Relaxed point defects in Zr3TiN4 (R-3m)

Each is one defect in a periodic cell, named by the atoms that it adds and removes. Nearby atoms may have rearranged, and its site needn't be the most stable one. Unless it was free, the lattice is the bulk crystal's, which may come from another functional.

One interstitial F atom (FN36Ti9Zr27), relaxed in r2SCAN with the lattice free:
73
Lattice="-4.8126 -8.3288 -0.0053 -9.6252 0 0 4.8126 -0.9321 -10.4066" pbc="T T T"
Zr -9.533 -9.193 -10.36
Zr -3.298 -9.193 -10.36
Zr -4.805 -6.476 -10.397
Zr -1.603 -6.482 -10.395
Zr 1.599 -6.476 -10.397
Zr -6.415 -3.825 -10.359
Zr -3.204 -3.7 -10.395
Zr -0.002 -3.7 -10.395
Zr -1.603 -0.934 -10.402
N -1.603 -4.623 -9.055
N -6.415 -7.405 -9.044
N -3.209 -7.415 -9.042
N 0.003 -7.415 -9.042
N -4.818 -4.621 -9.047
N 1.612 -4.621 -9.047
N -3.213 -1.845 -9.042
N 0.008 -1.845 -9.042
N 3.21 -1.844 -8.809
Zr -8.018 -8.325 -7.703
Zr -4.812 -8.325 -7.703
Zr -1.603 -8.309 -7.683
Zr -3.217 -5.559 -7.719
Zr 0.012 -5.559 -7.719
Zr -6.415 -5.545 -7.692
Zr -4.804 -2.783 -7.682
Zr -1.603 -2.761 -7.708
Zr 1.599 -2.783 -7.682
N -8.022 -6.477 -6.38
N -4.808 -6.477 -6.38
N -1.603 -6.463 -6.383
N -6.415 -3.698 -6.375
N -3.197 -3.709 -6.387
N -0.008 -3.709 -6.387
N -4.812 -0.923 -6.381
N -1.603 -0.922 -6.384
N 1.607 -0.923 -6.381
Ti -9.63 -7.386 -5.186
Ti -6.415 -7.395 -5.234
Ti -3.201 -7.386 -5.186
Ti -8.009 -4.627 -5.209
Ti -4.821 -4.627 -5.209
Ti -1.603 -4.638 -5.213
Ti -6.415 -1.872 -5.213
Ti -3.2 -1.847 -5.187
Ti -0.006 -1.847 -5.187
N -11.228 -8.31 -4.022
N -8.013 -8.328 -4.019
N -4.818 -8.328 -4.019
N -9.63 -5.552 -4.021
N -3.201 -5.552 -4.021
N -6.415 -5.542 -4.022
N -8.019 -2.776 -4.021
N -4.811 -2.776 -4.021
N -1.603 -2.766 -4.019
Zr -1.603 -0.915 -2.79
Zr -11.228 -6.47 -2.667
Zr -8.024 -6.466 -2.72
Zr -4.807 -6.466 -2.72
Zr -9.622 -3.706 -2.722
Zr -6.415 -3.691 -2.688
Zr -3.209 -3.706 -2.722
Zr -8.001 -0.923 -2.714
Zr -4.83 -0.923 -2.714
N -6.415 -7.169 -1.44
N -8.019 -4.62 -1.354
N -4.812 -4.62 -1.354
N -9.415 -1.967 -1.443
N -3.416 -1.967 -1.443
N -12.843 -7.403 -1.349
N -9.613 -7.403 -1.349
N -11.228 -4.609 -1.349
N -6.415 -1.848 -1.344
F -1.603 -0.933 -0.664
